Relaxed structures from a DFT study of the Σ33 (441)[1-10] symmetric tilt grain boundary in CsCl-type IrAl

They can include metastable forms and reference structures, such as a clean host or a free molecule. Learned potentials proposed many of the starting structures, and made any amorphous part.

One form of the boundary (90 Al and 90 Ir atoms), relaxed in r2SCAN:
180
Lattice="8.4672 0 0 -2.1168 12.1601 0 0 0 24.3681" pbc="T T T"
Ir 1.071 10.701 0.07
Ir 5.295 10.706 0.09
Al -1.05 9.231 0.329
Al 3.184 9.248 0.341
Ir 1.069 7.78 0.557
Ir 5.298 7.759 0.608
Al -1.05 6.253 0.842
Al 3.182 6.253 0.833
Ir 1.065 4.758 1.014
Ir 5.301 4.762 1.005
Al 3.176 3.287 1.294
Al 7.425 3.291 1.326
Ir 1.059 1.826 1.532
Ir 5.305 1.816 1.508
Al 3.199 0.353 1.865
Al 7.404 0.361 1.913
Ir -1.047 11.059 2.157
Ir 3.196 11.076 2.183
Al 5.3 9.636 2.496
Al 1.076 9.651 2.485
Ir -1.056 8.173 2.662
Ir 3.19 8.169 2.664
Al 1.067 6.694 2.762
Al 5.303 6.61 2.883
Ir 3.17 5.125 3.039
Ir 7.428 5.123 3.054
Al 5.301 3.608 3.339
Ir 3.273 2.166 3.553
Ir 7.404 2.196 3.629
Al 1.109 3.527 3.593
Al 0.982 0.719 3.874
Al 5.347 0.816 4.146
Ir 5.278 11.427 4.327
Ir 1.116 11.531 4.264
Al 3.191 6.978 4.848
Ir 5.298 8.512 4.796
Ir 1.053 8.581 4.788
Al -1.026 10.137 4.846
Al 3.158 10.08 4.797
Ir 1.056 5.618 4.869
Al -1.08 6.987 4.851
Ir 5.28 5.379 5.013
Al 3.88 3.194 5.819
Al 6.602 3.26 5.792
Ir 1.948 1.578 5.85
Al 1.084 3.821 6.443
Ir 7.452 5.443 6.763
Ir 3.139 5.455 6.779
Al 1.062 6.999 6.875
Al 5.291 6.973 6.877
Ir -1.061 8.537 6.943
Ir 3.174 8.535 6.928
Al 1.029 10.126 6.902
Al 5.31 10.084 6.919
Ir 3.194 11.448 7.364
Ir -1.12 11.528 7.47
Al 7.371 0.811 7.568
Al 3.264 0.776 7.678
Ir 5.319 2.257 7.967
Ir 0.959 2.147 8.254
Al 3.152 3.614 8.403
Al 7.402 3.626 8.406
Ir 1.051 5.139 8.729
Ir 5.288 5.147 8.681
Al -1.071 6.662 8.88
Al 3.173 6.665 8.882
Ir 1.051 8.174 9.064
Ir 5.284 8.173 9.06
Al -1.07 9.65 9.242
Al 3.165 9.653 9.223
Ir 1.056 11.089 9.528
Ir 5.267 11.078 9.54
Al 5.295 0.39 9.755
Al 1.038 0.327 9.884
Ir 3.19 1.817 10.18
Ir 7.377 1.821 10.219
Al 5.285 3.281 10.379
Al 1.048 3.301 10.482
Ir 3.169 4.778 10.732
Ir 7.401 4.792 10.736
Al 1.051 6.287 10.932
Al 5.285 6.28 10.909
Ir -1.067 7.783 11.144
Ir 3.168 7.779 11.138
Al 5.281 9.249 11.382
Al 1.053 9.253 11.386
Ir 3.169 10.714 11.624
Ir -1.065 10.701 11.654
Al 3.172 0.003 11.951
Al 5.276 12.152 11.955
Ir 1.055 1.454 12.274
Ir 5.279 1.459 12.254
Al 3.166 2.912 12.525
Al 7.4 2.929 12.513
Ir 5.282 4.38 12.741
Ir 1.053 4.402 12.792
Al 3.168 5.907 13.017
Al 7.401 5.908 13.027
Ir 1.05 7.398 13.189
Ir 5.286 7.402 13.198
Al -1.074 8.869 13.51
Al 3.175 8.873 13.478
Ir 1.046 10.344 13.692
Ir 5.291 10.334 13.716
Al 3.151 11.807 14.049
Al -1.053 11.799 14.097
Ir 7.398 1.101 14.341
Ir 3.154 1.084 14.367
Al 1.051 2.524 14.68
Al 5.275 2.509 14.669
Ir 3.16 3.991 14.848
Ir 7.407 3.987 14.846
Al 5.284 5.466 14.946
Al 1.047 5.551 15.067
Ir -1.078 7.037 15.238
Ir 3.18 7.036 15.223
Al 1.049 8.552 15.523
Ir 3.078 9.994 15.737
Al 5.241 8.633 15.777
Ir -1.053 9.964 15.813
Al 5.368 11.441 16.058
Al 1.004 11.344 16.33
Ir 5.234 0.63 16.448
Ir 1.073 0.733 16.511
Al 7.376 2.023 17.03
Al 3.192 2.08 16.981
Ir 1.052 3.648 16.98
Ir 5.298 3.579 16.972
Al 3.159 5.182 17.032
Al 7.431 5.173 17.035
Ir 5.294 6.542 17.053
Ir 1.07 6.781 17.197
Al -0.251 8.9 17.976
Al 2.47 8.966 18.003
Ir 4.402 10.582 18.034
Al 5.267 8.339 18.627
Ir -1.102 6.717 18.947
Ir 3.212 6.705 18.963
Al 5.322 2.034 19.086
Al 1.04 2.076 19.103
Ir 3.176 3.626 19.112
Ir 7.412 3.623 19.127
Al 1.059 5.187 19.061
Al 5.288 5.161 19.059
Ir 3.157 0.712 19.548
Ir 7.47 0.633 19.654
Al -1.02 11.349 19.752
Al 3.087 11.384 19.862
Ir 1.031 9.903 20.151
Ir 5.391 10.013 20.438
Al -1.052 8.534 20.59
Al 3.199 8.546 20.587
Ir 1.062 7.013 20.865
Ir 5.3 7.021 20.913
Al 3.177 5.496 21.066
Al 7.422 5.499 21.064
Ir 1.067 3.987 21.244
Ir 5.299 3.986 21.248
Al 3.186 2.507 21.407
Al 7.421 2.51 21.426
Ir 1.083 1.082 21.724
Ir 5.294 1.071 21.713
Al 1.055 11.77 21.939
Al 5.313 11.833 22.068
Ir -1.027 10.339 22.403
Ir 3.16 10.343 22.364
Al 1.065 8.879 22.563
Al 5.302 8.859 22.666
Ir -1.051 7.368 22.92
Ir 3.182 7.382 22.916
Al 1.065 5.88 23.093
Al 5.3 5.873 23.117
Ir 3.182 4.382 23.322
Ir 7.417 4.377 23.328
Al 1.07 2.911 23.566
Al 5.297 2.907 23.57
Ir 3.181 1.446 23.808
Ir 7.416 1.459 23.838
Al 1.074 0.008 24.139
Al 3.178 12.157 24.135

The cleaved cell (88 Al and 88 Ir atoms), relaxed in r2SCAN:
176
Lattice="8.4672 0 0 -2.1168 12.1601 0 0 0 36.8299" pbc="T T F"
Al 5.307 5.639 6.895
Ir -1.117 7.118 7.161
Ir 3.267 7.128 7.159
Al 1.08 8.546 7.191
Al 5.31 8.598 7.184
Ir -1.034 10.004 7.643
Ir 3.189 10.018 7.643
Al 1.068 11.487 7.662
Al 5.319 11.483 7.656
Ir 5.313 0.722 8.136
Al 3.204 2.192 8.137
Ir 1.079 0.725 8.15
Al 7.418 2.187 8.151
Ir 5.311 3.678 8.554
Al 3.137 5.088 8.636
Ir 1.078 3.581 8.652
Al 7.482 5.088 8.653
Ir 1.073 6.602 9.038
Ir 5.31 6.625 9.178
Al -1.042 8.12 9.356
Al 3.193 8.123 9.353
Ir 1.078 9.593 9.65
Ir 5.31 9.588 9.659
Al -1.04 11.07 9.872
Al 3.193 11.074 9.873
Ir 3.198 0.364 10.179
Ir 7.429 0.363 10.187
Al 1.076 1.825 10.38
Al 5.312 1.829 10.358
Ir 3.213 3.295 10.678
Ir 7.409 3.294 10.689
Al 5.311 4.744 10.859
Al 1.075 4.769 10.852
Ir -1.046 6.228 11.15
Ir 3.195 6.227 11.139
Al 1.073 7.686 11.343
Al 5.308 7.726 11.419
Ir -1.036 9.206 11.687
Ir 3.186 9.207 11.682
Al 1.074 10.688 11.952
Al 5.309 10.696 11.96
Ir 5.308 0.002 12.229
Ir -1.032 12.156 12.237
Al 3.196 1.463 12.477
Al 7.425 1.462 12.484
Ir 1.081 2.908 12.749
Ir 5.306 2.908 12.767
Al 3.192 4.392 12.994
Al 7.426 4.391 13.019
Ir 1.078 5.866 13.208
Ir 5.304 5.859 13.204
Al -1.041 7.331 13.483
Al 3.178 7.336 13.475
Ir 1.065 8.81 13.695
Ir 5.296 8.821 13.699
Al -1.061 10.308 14.032
Al 3.192 10.327 14.006
Ir 1.078 11.795 14.285
Ir 5.307 11.794 14.275
Al 1.063 1.059 14.65
Al 5.325 1.048 14.67
Ir 3.198 2.51 14.867
Ir 7.422 2.516 14.856
Al 1.068 3.988 15.04
Al 5.314 3.996 15.085
Ir 3.191 5.513 15.263
Ir 7.43 5.509 15.269
Al 5.292 7.007 15.533
Al 1.019 7.043 15.664
Ir 3.11 8.496 15.747
Ir -1.15 8.461 15.781
Al 0.936 9.926 15.97
Al 5.324 9.952 16.034
Ir 3.141 11.279 16.353
Ir -1.104 11.4 16.382
Al 3.217 0.564 16.945
Ir 1.063 2.089 17.023
Ir 5.342 2.059 17.055
Al 3.216 3.608 17.136
Al 7.453 3.645 17.123
Ir 1.129 5.106 17.195
Ir 5.319 5.17 17.234
Al 7.353 0.307 17.34
Al 3.513 6.925 17.618
Al 6.36 7.396 18.165
Ir 4.433 9.236 18.159
Ir -0.187 9.292 18.159
Al 2.129 9.782 18.161
Al 0.698 6.98 18.658
Al 1.177 0.246 18.913
Ir 3.174 5.071 19.135
Ir 7.429 5.183 19.08
Al 1.066 3.611 19.191
Al 5.307 3.626 19.192
Al 5.3 0.553 19.342
Ir 3.176 2.034 19.269
Ir 7.445 2.105 19.291
Ir 5.388 11.418 19.933
Ir 1.139 11.284 19.98
Al 3.354 9.947 20.337
Al -1.043 9.961 20.31
Ir 1.173 8.507 20.547
Ir 5.435 8.467 20.53
Al 3.267 7.057 20.604
Al -1.012 7.01 20.785
Ir 1.099 5.524 21.038
Ir 5.319 5.496 21.044
Al 7.443 4.004 21.235
Al 3.211 3.965 21.283
Ir 1.087 2.525 21.482
Ir 5.325 2.495 21.461
Al 3.19 1.047 21.657
Al 7.453 1.06 21.673
Ir -1.026 11.801 22.067
Ir 3.205 11.795 22.05
Al 1.091 10.329 22.318
Al 5.342 10.319 22.287
Ir -1.016 8.828 22.622
Ir 3.217 8.823 22.598
Al 5.327 7.341 22.803
Al 1.1 7.352 22.806
Ir -1.019 5.862 23.11
Ir 3.206 5.878 23.072
Al 1.089 4.383 23.303
Al 5.326 4.391 23.296
Ir 3.211 2.898 23.576
Ir 7.435 2.908 23.576
Al 1.084 1.456 23.86
Al 5.326 1.455 23.859
Ir 1.09 12.159 24.115
Ir 5.313 12.158 24.117
Al -1.027 10.698 24.381
Al 3.206 10.687 24.379
Ir 1.091 9.206 24.634
Ir 5.32 9.206 24.627
Al -1.025 7.726 24.91
Al 3.208 7.725 24.9
Ir 1.087 6.249 25.132
Ir 5.328 6.25 25.13
Al 3.207 4.786 25.373
Al 7.44 4.743 25.464
Ir 1.093 3.288 25.657
Ir 5.318 3.292 25.653
Al 3.206 1.807 25.988
Al 7.437 1.827 25.995
Ir 1.105 0.361 26.181
Ir 5.3 0.359 26.183
Al 1.09 11.044 26.493
Al 5.32 11.044 26.468
Ir -1.028 9.579 26.67
Ir 3.203 9.576 26.668
Al 1.09 8.121 26.974
Al 5.323 8.118 26.974
Ir -1.026 6.639 27.183
Ir 3.206 6.632 27.174
Al 1.09 5.179 27.468
Al 5.321 5.176 27.467
Ir 3.205 3.685 27.636
Ir 7.439 3.661 27.775
Ir 7.439 0.64 28.2
Al 1.031 2.146 28.199
Al 5.377 2.149 28.182
Ir 3.205 0.74 28.297
Ir 1.084 9.933 28.713
Ir 5.321 9.938 28.698
Al -1.018 11.403 28.711
Al 3.194 11.396 28.698
Ir 1.086 7.065 29.194
Ir 5.33 7.051 29.192
Al -1.038 8.533 29.184
Al 3.215 8.527 29.192
Ir 1.16 4.187 29.66
Ir 5.25 4.178 29.66
Al 7.444 5.6 29.651
Al 3.205 5.657 29.663
Al 3.201 2.712 29.934
